Relaxed structures: Ibam Ba2ZnSb2(110) on P-6m2 InSe(0001)

2 cells of Ba2ZnSb2(110) on 8 of InSe(0001), with [001] along [1-100]; the film is strained by +1.3% and +0.1% in the plane and −0.4% along its normal. The learned potential PET-MAD placed the film on the substrate, for up to three pairs of terminations. DFT then relaxed up to 6 Å on each side of the interface, with the rest of the substrate held and the rest of the film rigid, and the same atoms of each slab alone.

The interface (32 Ba, 64 In, 32 Sb, 64 Se and 16 Zn atoms), relaxed in r2SCAN+rVV10:
208
Lattice="0 6.9732 0 -16.1039 0 0 0 0 71.68" pbc="T T F"
Se -16.099 0.007 7.043
Se -12.073 0.007 7.043
Se -8.047 0.007 7.043
Se -4.021 0.007 7.043
Se -14.086 3.493 7.043
Se -10.06 3.493 7.043
Se -6.034 3.493 7.043
Se -2.008 3.493 7.043
In -16.099 2.331 8.315
In -12.073 2.331 8.315
In -8.047 2.331 8.315
In -4.021 2.331 8.315
In -14.086 5.817 8.315
In -10.06 5.817 8.315
In -6.034 5.817 8.315
In -2.008 5.817 8.315
In -12.078 2.324 11.104
In -8.052 2.324 11.104
In -4.026 2.324 11.104
In 0 2.324 11.104
In -14.091 5.811 11.104
In -10.065 5.811 11.104
In -6.039 5.811 11.104
In -2.013 5.811 11.104
Se -12.078 0 12.372
Se -8.052 0 12.372
Se -4.026 0 12.372
Se 0 0 12.372
Se -14.091 3.487 12.372
Se -10.065 3.487 12.372
Se -6.039 3.487 12.372
Se -2.013 3.487 12.372
Se -14.091 1.162 15.493
Se -10.065 1.162 15.493
Se -6.039 1.162 15.493
Se -2.013 1.162 15.493
Se -12.078 4.649 15.493
Se -8.052 4.649 15.493
Se -4.026 4.649 15.493
Se 0 4.649 15.493
In -12.078 0 16.762
In -8.052 0 16.762
In -4.026 0 16.762
In 0 0 16.762
In -14.091 3.487 16.762
In -10.065 3.487 16.762
In -6.039 3.487 16.762
In -2.013 3.487 16.762
In -12.078 0 19.549
In -8.052 0 19.549
In -4.026 0 19.549
In 0 0 19.549
In -14.091 3.487 19.549
In -10.065 3.487 19.549
In -6.039 3.487 19.549
In -2.013 3.487 19.549
Se -14.091 1.162 20.817
Se -10.065 1.162 20.817
Se -6.039 1.162 20.817
Se -2.013 1.162 20.817
Se -12.078 4.649 20.817
Se -8.052 4.649 20.817
Se -4.026 4.649 20.817
Se 0 4.649 20.817
Se -12.078 0 23.939
Se -8.052 0 23.939
Se -4.026 0 23.939
Se 0 0 23.939
Se -14.091 3.487 23.939
Se -10.065 3.487 23.939
Se -6.039 3.487 23.939
Se -2.013 3.487 23.939
In -12.078 2.324 25.207
In -8.052 2.324 25.207
In -4.026 2.324 25.207
In 0 2.324 25.207
In -14.091 5.811 25.207
In -10.065 5.811 25.207
In -6.039 5.811 25.207
In -2.013 5.811 25.207
In -12.078 2.324 27.995
In -8.052 2.324 27.995
In -4.026 2.324 27.995
In 0 2.324 27.995
In -14.091 5.811 27.995
In -10.065 5.811 27.995
In -6.039 5.811 27.995
In -2.013 5.811 27.995
Se -12.078 0 29.262
Se -8.052 0 29.262
Se -4.026 0 29.262
Se 0 0 29.262
Se -14.091 3.487 29.262
Se -10.065 3.487 29.262
Se -6.039 3.487 29.262
Se -2.013 3.487 29.262
Se -14.091 1.162 32.384
Se -10.065 1.162 32.384
Se -6.039 1.162 32.384
Se -2.013 1.162 32.384
Se -12.078 4.649 32.384
Se -8.052 4.649 32.384
Se -4.026 4.649 32.384
Se 0 4.649 32.384
In -12.079 0.014 33.604
In -6.05 3.489 33.638
In -2.001 3.485 33.619
In -4.025 0.006 33.656
In -14.101 3.482 33.653
In -10.054 3.484 33.655
In -8.047 6.969 33.655
In -0.007 6.967 33.673
In -12.074 0.03 36.354
In -6.092 3.429 36.415
In -1.942 3.432 36.38
In -4.031 0.049 36.46
In -14.148 3.429 36.454
In -9.988 3.456 36.458
In -16.039 6.925 36.489
In -8.051 6.94 36.455
Se -12.073 4.643 37.57
Se -4.008 4.616 37.56
Se -10.068 1.122 37.75
Se -1.984 1.149 37.747
Se -14.047 1.135 37.803
Se -6.04 1.145 37.797
Se -8.028 4.644 37.793
Se -0.01 4.598 37.792
Ba -3.971 2.758 40.297
Ba -12.012 6.459 40.32
Sb -12.034 2.904 40.923
Sb -3.978 6.307 40.931
Ba -15.406 2.9 41.849
Ba -7.348 6.309 41.852
Sb -6.714 2.823 42.317
Sb -14.766 6.388 42.318
Zn -12.731 4.608 42.93
Zn -4.676 4.598 42.928
Zn -4.686 1.042 42.953
Zn -12.741 1.2 42.957
Sb -2.562 2.835 43.476
Sb -10.614 6.372 43.484
Ba -9.968 2.878 43.813
Ba -1.917 6.329 43.813
Sb -13.469 2.894 44.955
Sb -5.416 6.316 44.953
Ba -5.451 2.861 45.663
Ba -13.502 6.348 45.663
Ba -0.583 2.864 46.501
Ba -8.634 6.35 46.501
Sb -8.708 2.849 47.245
Sb -0.656 6.336 47.245
Ba -12.151 2.86 48.277
Ba -4.099 6.347 48.277
Sb -3.421 2.89 48.672
Sb -11.473 6.376 48.672
Zn -9.403 1.131 49.291
Zn -1.37 1.11 49.276
Zn -9.421 4.597 49.276
Zn -1.351 4.618 49.291
Sb -15.406 2.834 49.892
Sb -7.354 6.32 49.892
Ba -6.679 2.866 50.291
Ba -14.731 6.353 50.291
Sb -10.126 2.876 51.32
Sb -2.074 6.362 51.32
Ba -2.144 2.861 52.063
Ba -10.196 6.348 52.063
Ba -13.38 2.864 52.9
Ba -5.328 6.35 52.9
Sb -5.401 2.849 53.644
Sb -13.453 6.336 53.644
Ba -8.844 2.86 54.676
Ba -0.792 6.347 54.676
Sb -0.114 2.89 55.071
Sb -8.166 6.376 55.071
Zn -14.167 1.11 55.675
Zn -6.096 1.131 55.69
Zn -14.148 4.618 55.69
Zn -6.115 4.597 55.675
Sb -12.1 2.834 56.291
Sb -4.048 6.32 56.291
Ba -3.372 2.866 56.69
Ba -11.424 6.353 56.69
Sb -6.819 2.876 57.719
Sb -14.871 6.362 57.719
Ba -14.941 2.861 58.462
Ba -6.889 6.348 58.462
Ba -10.073 2.864 59.299
Ba -2.021 6.35 59.299
Sb -2.09 2.862 60.004
Sb -10.142 6.348 60.004
Ba -5.6 2.863 61.155
Ba -13.652 6.35 61.155
Sb -12.934 2.863 61.497
Sb -4.882 6.349 61.497
Zn -10.861 1.055 62.014
Zn -2.807 1.18 62.011
Zn -2.809 4.542 62.014
Zn -10.859 4.666 62.011
Sb -8.834 2.86 62.654
Sb -0.782 6.347 62.654
Ba -0.107 2.868 62.973
Ba -8.159 6.355 62.973
Sb -3.451 2.856 64.089
Sb -11.503 6.342 64.089
Ba -11.518 2.857 64.645
Ba -3.466 6.344 64.645

The strained slab of Ibam Ba2ZnSb2(110) alone (32 Ba, 32 Sb and 16 Zn atoms), relaxed in r2SCAN+rVV10:
80
Lattice="0 6.9732 0 -16.1039 0 0 0 0 38.4" pbc="T T F"
Ba -3.991 2.85 7.044
Ba -12.044 6.339 7.044
Sb -12.061 2.857 7.591
Sb -4.029 6.33 7.586
Ba -15.349 2.863 8.725
Ba -7.311 6.332 8.721
Sb -6.687 2.849 9.047
Sb -14.736 6.342 9.045
Zn -4.646 1.063 9.657
Zn -12.695 1.153 9.659
Zn -12.694 4.553 9.662
Zn -4.647 4.638 9.661
Sb -2.55 2.85 10.172
Sb -10.603 6.338 10.177
Ba -9.95 2.85 10.502
Ba -1.9 6.338 10.498
Sb -13.418 2.853 11.69
Sb -5.367 6.34 11.69
Ba -5.434 2.852 12.386
Ba -13.486 6.339 12.386
Ba -0.566 2.854 13.224
Ba -8.618 6.341 13.224
Sb -8.691 2.84 13.968
Sb -0.639 6.326 13.968
Ba -12.134 2.851 14.999
Ba -4.082 6.338 14.999
Sb -3.404 2.881 15.395
Sb -11.456 6.367 15.395
Zn -9.386 1.122 16.014
Zn -1.353 1.101 15.998
Zn -9.405 4.588 15.998
Zn -1.334 4.609 16.014
Sb -15.39 2.825 16.614
Sb -7.338 6.311 16.614
Ba -6.662 2.857 17.014
Ba -14.714 6.344 17.014
Sb -10.109 2.867 18.042
Sb -2.057 6.353 18.042
Ba -2.127 2.852 18.785
Ba -10.179 6.339 18.785
Ba -13.363 2.854 19.623
Ba -5.311 6.341 19.623
Sb -5.384 2.84 20.367
Sb -13.436 6.326 20.367
Ba -8.827 2.851 21.398
Ba -0.775 6.338 21.398
Sb -0.097 2.881 21.794
Sb -8.149 6.367 21.794
Zn -14.15 1.101 22.397
Zn -6.08 1.122 22.413
Zn -14.132 4.609 22.413
Zn -6.098 4.588 22.397
Sb -12.083 2.825 23.014
Sb -4.031 6.311 23.014
Ba -3.356 2.857 23.413
Ba -11.408 6.344 23.413
Sb -6.803 2.867 24.441
Sb -14.854 6.353 24.441
Ba -14.925 2.852 25.184
Ba -6.873 6.339 25.184
Ba -10.057 2.854 26.022
Ba -2.005 6.341 26.022
Sb -2.073 2.852 26.727
Sb -10.125 6.339 26.727
Ba -5.583 2.854 27.878
Ba -13.635 6.341 27.878
Sb -12.917 2.854 28.22
Sb -4.865 6.34 28.22
Zn -10.844 1.046 28.736
Zn -2.791 1.17 28.733
Zn -2.792 4.532 28.736
Zn -10.843 4.657 28.733
Sb -8.818 2.851 29.376
Sb -0.766 6.338 29.376
Ba -0.09 2.859 29.695
Ba -8.142 6.346 29.695
Sb -3.434 2.846 30.812
Sb -11.486 6.333 30.812
Ba -11.501 2.848 31.368
Ba -3.45 6.334 31.368
